Relaxed structures from a DFT study of these cases:
- methoxo(methyl)bis(methylcyclopentadienyl)hafnium adsorbed on a full inhibitor layer of butylphosphonic acid (bound by BuPO3H2 + OH* → PC4H10O3* + H2O; 3.3 per nm²) on amorphous HfO2 with 6.7 OH per nm²
- the reaction [C4H10O3P]H* + Hf(MeCp)2Me(OMe) → [C4H10O3P]Hf(MeCp)2(OMe)* + CH4 (Hf(MeCp)2Me(OMe) = methoxo(methyl)bis(methylcyclopentadienyl)hafnium) at a full inhibitor layer of butylphosphonic acid (bound by BuPO3H2 + OH* → PC4H10O3* + H2O; 3.3 per nm²) on amorphous HfO2 with 6.7 OH per nm²
- the reaction O-H* + Hf(MeCp)2Me(OMe) → O-Hf(MeCp)2(OMe)* + CH4 (Hf(MeCp)2Me(OMe) = methoxo(methyl)bis(methylcyclopentadienyl)hafnium) at a full inhibitor layer of butylphosphonic acid (bound by BuPO3H2 + OH* → PC4H10O3* + H2O; 3.3 per nm²) on amorphous HfO2 with 6.7 OH per nm²
- the reaction O-H* + Hf(MeCp)2Me(OMe) → O-Hf(MeCp)2Me* + MeOH (Hf(MeCp)2Me(OMe) = methoxo(methyl)bis(methylcyclopentadienyl)hafnium) at a full inhibitor layer of butylphosphonic acid (bound by BuPO3H2 + OH* → PC4H10O3* + H2O; 3.3 per nm²) on amorphous HfO2 with 6.7 OH per nm²
- methoxo(methyl)bis(methylcyclopentadienyl)hafnium adsorbed on a full inhibitor layer of butylphosphonic acid (bound by BuPO3H2 + OH* → PC4H10O3* + H2O; 3.3 per nm²), less one molecule per cell, on amorphous HfO2 with 6.7 OH per nm²
- the reaction O-H* + Hf(MeCp)2Me(OMe) → O-Hf(MeCp)2(OMe)* + CH4 (Hf(MeCp)2Me(OMe) = methoxo(methyl)bis(methylcyclopentadienyl)hafnium) at a full inhibitor layer of butylphosphonic acid (bound by BuPO3H2 + OH* → PC4H10O3* + H2O; 3.3 per nm²), less one molecule per cell, on amorphous HfO2 with 6.7 OH per nm²
- the reaction O-H* + Hf(MeCp)2Me(OMe) → O-Hf(MeCp)2Me* + MeOH (Hf(MeCp)2Me(OMe) = methoxo(methyl)bis(methylcyclopentadienyl)hafnium) at a full inhibitor layer of butylphosphonic acid (bound by BuPO3H2 + OH* → PC4H10O3* + H2O; 3.3 per nm²), less one molecule per cell, on amorphous HfO2 with 6.7 OH per nm²
- the reaction [C4H9O3P]H* + Hf(MeCp)2Me(OMe) → [C4H9O3P]Hf(MeCp)2(OMe)* + CH4 (Hf(MeCp)2Me(OMe) = methoxo(methyl)bis(methylcyclopentadienyl)hafnium) at a full inhibitor layer of butylphosphonic acid (bound by BuPO3H2 + OH* → PC4H10O3* + H2O; 3.3 per nm²), less one molecule per cell, on amorphous HfO2 with 6.7 OH per nm²

They can include metastable forms and reference structures, such as a clean host or a free molecule. Learned potentials proposed many of the starting structures, and made any amorphous part.

A slab (C30H70Hf29O72P4), relaxed in r2SCAN+rVV10 with the first 49 atoms held:
205
Lattice="11.0452 0 0 -0.3012 10.8186 0 0 0 35" pbc="T T F"
H 3.936 6.808 6
O 4.147 7.473 6.655
H 0.503 1.544 7.021
H 2.618 3.776 7.005
O 1.034 0.885 7.479
O 1.971 3.436 7.627
H 6.892 8.544 7.691
O 1.544 9.102 7.869
O 9.528 8.735 8.066
Hf 3.057 7.979 8.209
H 4.377 10.627 8.22
O 2.018 6.307 8.3
O 4.565 9.685 8.311
O 6.901 8.257 8.61
Hf -0.088 9.996 8.559
O 10.165 4.413 8.75
Hf 2.333 1.742 8.914
O 4.261 1.958 8.916
Hf 1.026 4.792 8.981
H 6.879 6.044 8.958
O 9.872 0.572 9.287
O 6.962 5.309 9.578
O 7.571 2.533 9.751
Hf 8.725 8.243 9.782
O 1.72 0.124 9.932
Hf 5.617 9.168 10.042
O 1.548 3.061 10.13
Hf 8.717 4.309 10.109
O 3.958 7.954 10.117
Hf 5.618 2.347 10.356
O 9.403 6.454 10.389
O 10.53 9.066 10.431
O 5.564 0.263 10.567
Hf 8.797 1.012 10.78
O 7.66 9.826 10.836
O 0.983 5.385 10.872
O 5.046 4.194 10.951
O 6.887 7.56 10.973
O 9.74 2.813 11.216
Hf 6.206 5.764 11.69
O 1.466 8.172 11.661
Hf 0.733 10.249 11.7
Hf -0.152 6.857 11.828
Hf 0.517 3.438 11.92
O 7.726 4.499 11.956
O 4.279 2.079 12.061
O 6.846 1.814 12.203
Hf 3.387 7.977 12.179
O 5.192 9.052 12.168
O 9.935 0.159 12.268
O 0.982 1.448 12.3
O 4.218 6.088 12.398
O 10.339 5.023 12.635
O 2.816 10.145 12.571
Hf 5.147 0.297 12.672
O 9.396 8.088 12.746
Hf 7.387 8.694 12.736
Hf 4.046 3.999 12.782
O 2.157 3.791 13.164
O 6.743 6.866 13.427
O 6.686 10.46 13.498
Hf 7.424 3.076 13.668
O 0.428 9.879 13.686
O 0.382 6.891 13.893
Hf 10.804 1.054 13.953
O 5.592 3.983 14.063
O 8.857 1.74 14.248
O 0.008 3.104 14.165
O 3.115 8.035 14.232
O 8.181 4.815 14.532
O 4.407 0.256 14.574
Hf 10.204 5.057 14.663
Hf 10.162 8.544 14.713
Hf 2.235 10.096 14.706
O 7.962 8.743 14.794
O 1.622 1.115 14.997
Hf 7.937 0.106 15.147
O 3.298 5.011 15.139
H 4.771 6.818 15.075
O 6.596 1.787 15.237
Hf 1.887 3.31 15.237
Hf 7.434 6.62 15.342
Hf 1.92 6.806 15.337
O 9.664 10.53 15.43
O 9.491 6.796 15.599
O 0.892 5.085 15.699
O 5.36 6.429 15.738
O 0.965 8.61 15.77
O 3.762 2.657 15.852
Hf 4.937 4.367 16.237
Hf 5.025 1.126 16.354
O 9.663 3.881 16.477
O 6.267 10.446 16.645
H 7.647 4.261 16.668
O 3.093 10.292 16.706
H 10.195 0.919 16.818
O 6.973 4.957 16.767
H 6.314 9.536 16.989
O 0.918 2.886 17.058
O 7.357 7.834 17.179
O 2.525 6.896 17.255
P 10.489 3.036 17.428
O 9.868 1.569 17.481
O 5.613 2.719 17.635
H 1.004 0.126 17.702
O 4.014 5.003 18.029
H 7.71 5.532 18.082
P 2.897 10.511 18.229
P 3.407 6.383 18.382
O 4.353 0.701 18.458
C 1.591 0.348 18.599
H 1.682 1.433 18.642
O 4.505 7.41 18.646
P 7.836 7.575 18.601
O 8.267 6.078 18.709
H 10.131 8.051 18.757
H 9.14 9.521 18.78
H 10.706 4.764 18.909
H 3.795 8.52 18.856
H 7.146 10.726 18.991
H 8.45 1.352 19.137
C 10.317 3.747 19.05
O 3.035 9.256 19.071
H 9.251 3.884 19.237
C 9.228 8.506 19.18
H 7.259 3.911 19.333
H 5.812 7.658 19.306
C 7.58 0.839 19.548
H 3.73 3.901 19.521
Hf 5.738 2.037 19.575
H 1.488 6.933 19.551
O 6.726 7.948 19.616
H 0.564 9.503 19.731
H 10.908 0.123 19.808
C 2.335 6.297 19.831
C 0.598 10.588 19.834
H 1.929 5.286 19.916
H 0.962 2.845 20.06
O 3.734 3.122 20.114
C -0.086 3.085 20.263
H 5.49 5.666 20.282
C 6.863 3.888 20.354
H 10.453 2.137 20.469
H 7.783 0.561 20.587
H 4.829 9.399 20.649
C 9.24 8.537 20.718
C 6.138 5.031 20.867
H 3.552 7.694 20.933
H 10.19 6.635 20.985
H 10.092 9.132 21.033
H 3.881 0.902 21.073
H 1.815 1.204 21.121
H 8.448 6.565 21.142
C 2.936 6.818 21.142
H 8.35 9.072 21.056
C 1.542 0.146 21.164
C 5.127 10.174 21.333
H 2.171 10.405 21.283
C 4.906 0.696 21.351
H 8.376 2.597 21.412
H 2.393 4.015 21.437
H 0.501 4.838 21.355
C 9.323 7.172 21.385
C 7.69 3.429 21.451
C 3.339 3.481 21.456
C 10.849 4.006 21.478
H 9.855 4.456 21.48
H 3.609 6.082 21.579
H 1.172 7.908 21.659
H 4.119 4.085 21.92
H 3.22 2.555 22.01
C 6.435 5.187 22.205
C 1.878 7.232 22.158
H 10.73 0.369 22.281
C 6.102 10.074 22.303
C 5.583 1.373 22.427
C 0.374 10.74 22.395
H 1.289 6.366 22.478
H 6.705 9.198 22.507
C 7.395 4.187 22.558
H 5.51 7.086 22.634
H 0.235 9.681 22.607
H 5.41 2.381 22.775
C 0.025 3.329 22.821
H 0.976 2.796 22.872
C 9.433 7.279 22.899
C 6.52 0.505 22.973
H 10.278 2.604 23.021
H 3.074 8.795 23.073
C 5.868 6.194 23.151
H 10.354 7.777 23.209
H 1.144 0.364 23.276
H 8.597 7.854 23.306
H 9.41 6.29 23.361
C 2.485 7.923 23.371
H 8.505 1.034 23.617
H 7.797 4.038 23.554
H 0.008 4.062 23.63
H 5.027 5.787 23.727
H 6.617 6.508 23.881
H 3.153 7.25 23.912
C 7.514 0.825 24.039
H 1.713 8.253 24.069
H 7.216 1.703 24.613
H 7.337 10.809 24.734

A slab (C29H66Hf29O71P4), relaxed in r2SCAN+rVV10 with the first 49 atoms held:
199
Lattice="11.0452 0 0 -0.3012 10.8186 0 0 0 35" pbc="T T F"
H 3.936 6.808 6
O 4.147 7.473 6.655
H 0.503 1.544 7.021
H 2.618 3.776 7.005
O 1.034 0.885 7.479
O 1.971 3.436 7.627
H 6.892 8.544 7.691
O 1.544 9.102 7.869
O 9.528 8.735 8.066
Hf 3.057 7.979 8.209
H 4.377 10.627 8.22
O 2.018 6.307 8.3
O 4.565 9.685 8.311
O 6.901 8.257 8.61
Hf -0.088 9.996 8.559
O 10.165 4.413 8.75
Hf 2.333 1.742 8.914
O 4.261 1.958 8.916
Hf 1.026 4.792 8.981
H 6.879 6.044 8.958
O 9.872 0.572 9.287
O 6.962 5.309 9.578
O 7.571 2.533 9.751
Hf 8.725 8.243 9.782
O 1.72 0.124 9.932
Hf 5.617 9.168 10.042
O 1.548 3.061 10.13
Hf 8.717 4.309 10.109
O 3.958 7.954 10.117
Hf 5.618 2.347 10.356
O 9.403 6.454 10.389
O 10.53 9.066 10.431
O 5.564 0.263 10.567
Hf 8.797 1.012 10.78
O 7.66 9.826 10.836
O 0.983 5.385 10.872
O 5.046 4.194 10.951
O 6.887 7.56 10.973
O 9.74 2.813 11.216
Hf 6.206 5.764 11.69
O 1.466 8.172 11.661
Hf 0.733 10.249 11.7
Hf -0.152 6.857 11.828
Hf 0.517 3.438 11.92
O 7.726 4.499 11.956
O 4.279 2.079 12.061
O 6.846 1.814 12.203
Hf 3.387 7.977 12.179
O 5.192 9.052 12.168
O 9.927 0.162 12.279
O 0.975 1.45 12.299
O 4.218 6.094 12.384
O 10.342 5.029 12.644
O 2.812 10.143 12.568
Hf 5.147 0.297 12.67
Hf 7.396 8.696 12.727
Hf 4.05 4.002 12.773
O 9.406 8.09 12.751
O 2.156 3.811 13.15
O 6.767 6.86 13.414
O 6.694 10.462 13.473
Hf 7.433 3.085 13.655
O 0.426 9.879 13.688
O 0.395 6.884 13.913
Hf 10.807 1.053 13.968
O 5.619 4.051 14.021
O 0.012 3.109 14.167
O 3.105 8.033 14.241
O 8.866 1.757 14.256
O 4.407 0.23 14.568
O 8.206 4.801 14.559
Hf 10.218 5.064 14.674
Hf 10.164 8.559 14.721
Hf 2.237 10.09 14.714
O 7.953 8.748 14.79
O 1.646 1.116 14.972
H 4.772 6.89 15.04
Hf 7.929 0.118 15.122
O 3.287 5.074 15.124
O 6.582 1.797 15.184
Hf 1.897 3.318 15.203
Hf 7.437 6.641 15.328
Hf 1.915 6.809 15.367
O 9.65 10.537 15.439
O 9.491 6.807 15.594
O 3.802 2.704 15.701
O 0.899 5.073 15.722
O 5.358 6.5 15.706
O 0.961 8.626 15.784
Hf 4.946 4.425 16.187
Hf 4.991 1.165 16.318
O 9.731 3.9 16.574
H 7.594 4.304 16.618
O 6.244 10.488 16.606
O 6.967 5.033 16.747
O 3.103 10.288 16.734
O 0.979 2.793 17.016
H 6.287 9.596 16.989
H 10.205 1.018 17.159
O 7.354 7.879 17.206
O 2.396 6.879 17.361
O 5.611 2.78 17.526
P 10.621 3.117 17.521
O 9.921 1.695 17.803
H 0.65 10.59 17.8
O 4.041 5.035 17.957
H 8.261 5.526 17.992
H 8.078 3.213 18.287
P 2.918 10.553 18.257
O 4.161 0.965 18.39
P 3.386 6.35 18.387
O 8.734 6.211 18.506
O 4.486 7.422 18.578
P 7.879 7.527 18.581
C 1.524 0.131 18.664
H 1.44 1.217 18.656
H 7.573 0.146 18.826
H 0.414 4.786 18.846
H 3.969 8.479 18.82
H 10.006 8.424 18.938
H 8.751 9.665 19.021
C 10.766 3.97 19.08
O 3.345 9.409 19.148
H 5.785 7.342 19.187
H 5.729 10.176 19.194
C 7.785 3.302 19.318
H 9.813 4.447 19.286
C 9.016 8.656 19.341
H 6.513 5.135 19.358
C 6.714 0.152 19.5
Hf 5.743 2.191 19.496
O 6.721 7.369 19.603
H 1.528 6.642 19.796
H 3.194 2.485 19.899
C 6.933 4.291 19.872
H 0.65 9.254 19.868
C 2.501 6.164 19.95
C 0.641 10.346 19.95
H 10.635 10.652 19.966
H 2.315 5.099 20.113
H 8.679 1.487 20.229
H 10.719 2.198 20.314
C 8.069 2.366 20.335
H 1.237 2.979 20.281
C 0.163 3.176 20.307
H 6.774 10.723 20.503
H 4.535 0.294 20.793
C 3.745 2.41 20.832
H 3.481 7.826 20.909
C 8.967 8.546 20.873
H 8.813 6.394 21.008
H 10.449 7.002 21.075
C 6.758 4.011 21.246
C 3.207 6.798 21.153
H 7.946 8.747 21.203
H 1.73 1.015 21.294
C 4.383 1.222 21.328
H 9.591 9.335 21.29
H 2.307 10.331 21.286
C 1.304 10.751 21.257
H 4.139 6.266 21.352
C 9.427 7.199 21.421
C 7.408 2.786 21.507
H 9.799 4.221 21.535
C 10.85 3.917 21.592
H 0.386 4.844 21.649
H 3.04 4.208 21.94
H 6.281 5.987 21.875
C 3.513 3.237 21.96
H 1.387 7.298 22.174
C 6.245 4.972 22.272
C 2.348 6.831 22.412
H 7.424 2.28 22.462
H 0.457 9.214 22.539
C 0.559 10.301 22.503
H 5.233 4.755 22.602
H 10.602 10.734 22.56
C 4.566 1.381 22.704
H 2.112 5.816 22.75
H 10.426 2.197 22.826
C 0.023 3.081 22.844
H 1.058 2.742 22.926
C 9.366 7.138 22.941
C 4.002 2.612 23.106
H 6.891 4.934 23.152
H 3.228 8.633 23.232
H 9.701 6.165 23.308
H 8.343 7.292 23.292
H 5.058 0.669 23.356
H 9.992 7.904 23.403
H 1.102 10.614 23.398
C 3.03 7.601 23.535
H 10.824 3.647 23.746
H 3.986 7.142 23.798
H 2.413 7.63 24.434
C 4.007 3.183 24.487
H 3.321 4.03 24.562
H 4.999 3.541 24.783
H 3.702 2.441 25.228

A slab (C16H50Hf28O71P4), relaxed in r2SCAN+rVV10 with the first 49 atoms held:
169
Lattice="11.0452 0 0 -0.3012 10.8186 0 0 0 32.5" pbc="T T F"
H 3.936 6.808 6
O 4.147 7.473 6.655
H 0.503 1.544 7.021
H 2.618 3.776 7.005
O 1.034 0.885 7.479
O 1.971 3.436 7.627
H 6.892 8.544 7.691
O 1.544 9.102 7.869
O 9.528 8.735 8.066
Hf 3.057 7.979 8.209
H 4.377 10.627 8.22
O 2.018 6.307 8.3
O 4.565 9.685 8.312
O 6.901 8.257 8.61
Hf -0.088 9.996 8.559
O 10.165 4.413 8.75
Hf 2.333 1.742 8.914
O 4.261 1.958 8.916
Hf 1.026 4.792 8.981
H 6.879 6.044 8.958
O 9.872 0.572 9.287
O 6.962 5.309 9.578
O 7.571 2.533 9.751
Hf 8.725 8.243 9.782
O 1.72 0.124 9.932
Hf 5.617 9.168 10.042
O 1.548 3.061 10.13
Hf 8.717 4.309 10.109
O 3.958 7.954 10.117
Hf 5.618 2.347 10.356
O 9.403 6.454 10.389
O 10.53 9.066 10.431
O 5.564 0.263 10.567
Hf 8.797 1.012 10.78
O 7.66 9.826 10.836
O 0.983 5.385 10.872
O 5.046 4.194 10.951
O 6.887 7.56 10.973
O 9.74 2.813 11.216
Hf 6.206 5.764 11.69
O 1.466 8.172 11.661
Hf 0.733 10.249 11.7
Hf -0.152 6.857 11.828
Hf 0.517 3.438 11.92
O 7.726 4.499 11.956
O 4.279 2.079 12.061
O 6.846 1.814 12.203
Hf 3.387 7.977 12.179
O 5.192 9.052 12.168
O 9.936 0.154 12.271
O 0.976 1.449 12.304
O 4.206 6.094 12.37
O 10.349 5.025 12.646
O 2.815 10.143 12.57
Hf 5.152 0.301 12.668
Hf 7.394 8.703 12.73
Hf 4.02 4.004 12.76
O 9.405 8.081 12.765
O 2.135 3.777 13.171
O 6.748 6.883 13.403
O 6.687 10.455 13.505
Hf 7.443 3.086 13.649
O 0.437 9.875 13.695
O 0.378 6.875 13.931
Hf 10.813 1.049 13.962
O 5.622 4.083 13.968
O 8.872 1.751 14.235
O 0.001 3.113 14.184
O 3.092 8.034 14.237
O 4.404 0.262 14.549
O 8.202 4.864 14.517
Hf 10.216 5.063 14.68
Hf 10.175 8.562 14.722
Hf 2.258 10.087 14.727
O 7.961 8.739 14.807
O 1.633 1.115 15.006
O 3.254 5.099 15.047
H 4.77 6.959 14.996
Hf 7.926 0.147 15.146
O 6.578 1.814 15.15
Hf 1.86 3.307 15.245
Hf 7.432 6.663 15.317
Hf 1.923 6.813 15.394
O 9.653 10.532 15.42
O 3.783 2.725 15.658
O 5.347 6.536 15.65
O 9.513 6.815 15.702
O 0.883 5.084 15.783
O 0.953 8.614 15.799
Hf 4.935 4.462 16.044
Hf 4.967 1.165 16.315
O 9.61 3.846 16.465
H 7.602 4.351 16.697
O 6.94 5.064 16.719
O 3.249 10.172 16.665
O 6.301 10.58 16.71
H 10.135 0.853 16.928
O 0.829 2.784 17.059
H 6.25 9.683 17.074
O 7.308 7.786 17.223
O 5.71 2.87 17.348
O 2.579 6.961 17.341
P 10.406 2.98 17.421
O 9.736 1.529 17.52
H 9.749 7.133 17.481
O 4.013 4.931 17.842
H 1.245 0.431 18.187
H 5.287 2.91 18.214
H 7.125 5.501 18.226
H 1.047 9.488 18.25
P 3.168 10.435 18.221
O 4.104 1.022 18.272
P 3.464 6.257 18.371
O 9.513 7.413 18.403
P 7.935 7.413 18.545
O 4.665 7.15 18.747
C 1.443 10.414 18.688
H 4.37 8.166 18.84
H 10.487 4.742 18.917
C 10.186 3.695 19.04
O 7.488 5.998 19.03
O 3.942 9.446 19.044
H 9.105 3.72 19.217
H 1.439 6.196 19.597
H 6.463 8.801 19.661
H 8.091 9.475 19.679
C 7.516 8.557 19.838
C 2.476 5.961 19.856
H 0.941 2.994 19.998
H 2.519 4.893 20.089
H 10.14 10.746 20.099
C 10.916 3.065 20.218
H 10.62 9.067 20.193
C 1.222 10.439 20.199
H 10.56 2.042 20.374
H 1.766 0.614 20.594
C -0.202 10.063 20.589
H 3.057 7.847 20.73
H 1.916 9.742 20.679
C 2.937 6.807 21.048
H 0 4.91 21.298
H 7.258 7.01 21.311
C 7.69 8.012 21.257
H 3.932 6.475 21.362
C 10.697 3.889 21.484
H 8.755 7.908 21.492
H 9.622 3.97 21.677
H 0.991 7.099 21.904
H 5.94 8.959 22.048
C 10.645 10.091 22.098
C 1.981 6.757 22.231
H 7.387 9.931 22.193
C 7.008 8.907 22.285
H 9.608 9.908 22.381
H 0.192 0.241 22.509
H 1.425 3.182 22.517
H 1.853 5.723 22.564
H 0.217 9.333 22.587
C 0.356 3.316 22.704
H -0.057 2.342 22.973
H 2.611 8.653 23.075
C 2.468 7.616 23.391
H 0.248 3.971 23.571
C 7.207 8.401 23.706
H 3.427 7.252 23.768
H 6.826 7.383 23.813
H 8.266 8.383 23.972
H 1.76 7.613 24.221
H 6.692 9.031 24.433

A slab (C30H70Hf29O72P4), relaxed in r2SCAN+rVV10 with the first 49 atoms held:
205
Lattice="11.0452 0 0 -0.3012 10.8186 0 0 0 35" pbc="T T F"
H 3.936 6.808 6
O 4.147 7.473 6.655
H 0.503 1.544 7.021
H 2.618 3.776 7.005
O 1.034 0.885 7.479
O 1.971 3.436 7.627
H 6.892 8.544 7.691
O 1.544 9.102 7.869
O 9.528 8.735 8.066
Hf 3.057 7.979 8.209
H 4.377 10.627 8.22
O 2.018 6.307 8.3
O 4.565 9.685 8.311
O 6.901 8.257 8.61
Hf -0.088 9.996 8.559
O 10.165 4.413 8.75
Hf 2.333 1.742 8.914
O 4.261 1.958 8.916
Hf 1.026 4.792 8.981
H 6.879 6.044 8.958
O 9.872 0.572 9.287
O 6.962 5.309 9.578
O 7.571 2.533 9.751
Hf 8.725 8.243 9.782
O 1.72 0.124 9.932
Hf 5.617 9.168 10.042
O 1.548 3.061 10.13
Hf 8.717 4.309 10.109
O 3.958 7.954 10.117
Hf 5.618 2.347 10.356
O 9.403 6.454 10.389
O 10.53 9.066 10.431
O 5.564 0.263 10.567
Hf 8.797 1.012 10.78
O 7.66 9.826 10.836
O 0.983 5.385 10.872
O 5.046 4.194 10.951
O 6.887 7.56 10.973
O 9.74 2.813 11.216
Hf 6.206 5.764 11.69
O 1.466 8.172 11.661
Hf 0.733 10.249 11.7
Hf -0.152 6.857 11.828
Hf 0.517 3.438 11.92
O 7.726 4.499 11.956
O 4.279 2.079 12.061
O 6.846 1.814 12.203
Hf 3.387 7.977 12.179
O 5.192 9.052 12.168
O 9.934 0.161 12.27
O 0.979 1.449 12.315
O 4.216 6.092 12.388
O 10.345 5.019 12.635
O 2.813 10.147 12.558
Hf 5.146 0.303 12.664
Hf 7.378 8.692 12.743
Hf 4.043 4.003 12.788
O 9.389 8.084 12.757
O 2.147 3.798 13.16
O 6.74 6.859 13.423
O 6.689 10.462 13.509
Hf 7.431 3.086 13.661
O 0.426 9.878 13.69
O 0.384 6.879 13.897
Hf 10.796 1.051 13.967
O 5.622 4.017 14.026
O 0.014 3.113 14.187
O 3.107 8.051 14.216
O 8.85 1.742 14.256
O 4.376 0.321 14.534
O 8.23 4.835 14.516
Hf 10.246 5.064 14.666
Hf 10.159 8.555 14.704
Hf 2.252 10.106 14.691
O 7.939 8.701 14.821
O 1.609 1.109 15.029
O 3.302 5.046 15.09
H 4.796 6.84 15.104
Hf 7.908 0.117 15.168
Hf 1.89 3.324 15.232
O 6.607 1.819 15.299
Hf 7.435 6.602 15.328
Hf 1.954 6.828 15.354
O 9.634 10.516 15.412
O 3.784 2.683 15.694
O 0.922 5.122 15.747
O 9.523 6.797 15.666
O 5.391 6.437 15.751
O 0.933 8.587 15.773
Hf 4.916 4.353 16.222
Hf 4.955 1.14 16.356
O 9.738 3.894 16.495
O 6.131 10.397 16.546
H 7.647 4.171 16.587
O 3.223 10.087 16.607
O 6.96 4.854 16.681
H 6.105 9.505 16.919
H 10.327 0.979 16.962
O 1.006 2.918 17.107
O 2.795 7.135 17.191
H 9.958 7.164 17.349
O 7.414 7.682 17.294
P 10.578 3.1 17.484
O 9.985 1.632 17.603
O 5.432 2.733 17.687
H 0.806 9.539 17.777
O 3.932 5.014 17.915
H 7.415 5.3 18.01
P 3.004 10.25 18.147
H 8.403 10.467 18.187
H 1.172 0.399 18.298
O 3.895 0.881 18.254
H 7.682 1.106 18.277
P 3.502 6.421 18.34
O 9.754 7.459 18.274
P 8.204 7.231 18.506
C 1.256 10.214 18.513
C 7.978 0.194 18.791
O 7.955 5.723 18.765
O 4.81 7.145 18.771
H 4.541 8.136 18.898
O 3.76 9.319 19.026
H 6.798 10.407 18.968
H 2.375 3.488 19.072
C 10.38 3.865 19.078
H 9.405 4.349 19.055
H 0.06 4.69 19.06
H 1.459 6.967 19.354
H 7.404 3.257 19.557
H 8.446 0.471 19.733
Hf 4.958 2.203 19.697
C 2.339 6.433 19.723
H 2.016 5.411 19.914
C 0.932 9.776 19.948
H 10.802 0.512 20.026
C 2.793 3.192 20.022
H 0.911 8.687 19.994
H 7.998 9.058 20.012
H 9.849 9.724 19.988
C 7.855 7.985 20.07
H 2.008 1.137 20.219
H 6.79 7.802 20.244
O 5.624 0.553 20.384
H 9.693 2.333 20.415
H 0.399 2.504 20.377
C 10.51 3.057 20.36
C 10.643 10.326 20.427
C 6.909 3.352 20.526
H 6.292 5.512 20.513
C 2.624 1.919 20.618
H 1.727 10.078 20.634
H 4.09 4.89 20.676
C 3.681 3.914 20.848
H 2.949 8.145 20.881
C 2.846 7.069 21.025
C 6.607 4.652 21.085
H 8.665 6.28 21.122
H 9.75 7.663 21.055
C 8.704 7.369 21.188
H 3.85 6.708 21.269
H 5.006 9.548 21.259
H 6.684 10.123 21.25
H 0.048 4.84 21.402
C 5.641 10.436 21.359
H 7.685 1.531 21.612
C 10.444 3.975 21.576
C 7.327 2.549 21.662
H 9.424 4.356 21.673
C 3.35 1.867 21.824
C 4.036 3.087 21.94
H 0.892 7.064 21.926
C 10.526 10.37 21.941
C 1.916 6.78 22.196
H 9.538 10.715 22.258
H 5.832 0.031 22.365
H 0.516 0.244 22.357
H 1.895 5.699 22.378
H 10.701 9.389 22.391
H 3.061 10.602 22.377
C 6.746 4.592 22.453
C 8.215 7.783 22.571
H 4.738 3.349 22.715
H 7.163 7.494 22.669
H 8.246 8.872 22.67
C 3.338 0.772 22.835
H 0.849 2.933 22.801
C 7.199 3.283 22.82
C 10.859 3.281 22.863
H 10.219 2.418 23.061
H 6.508 5.381 23.156
H 2.298 8.594 23.322
H 2.428 0.832 23.44
H 4.185 0.857 23.517
C 2.337 7.511 23.462
H 8.992 6.043 23.588
H 10.086 7.427 23.609
H 10.782 3.953 23.721
C 9.036 7.131 23.674
H 3.361 7.249 23.741
H 7.854 1.793 24.215
C 7.445 2.805 24.213
H 1.689 7.26 24.304
H 8.154 3.45 24.742
H 8.673 7.41 24.664
H 6.528 2.792 24.812
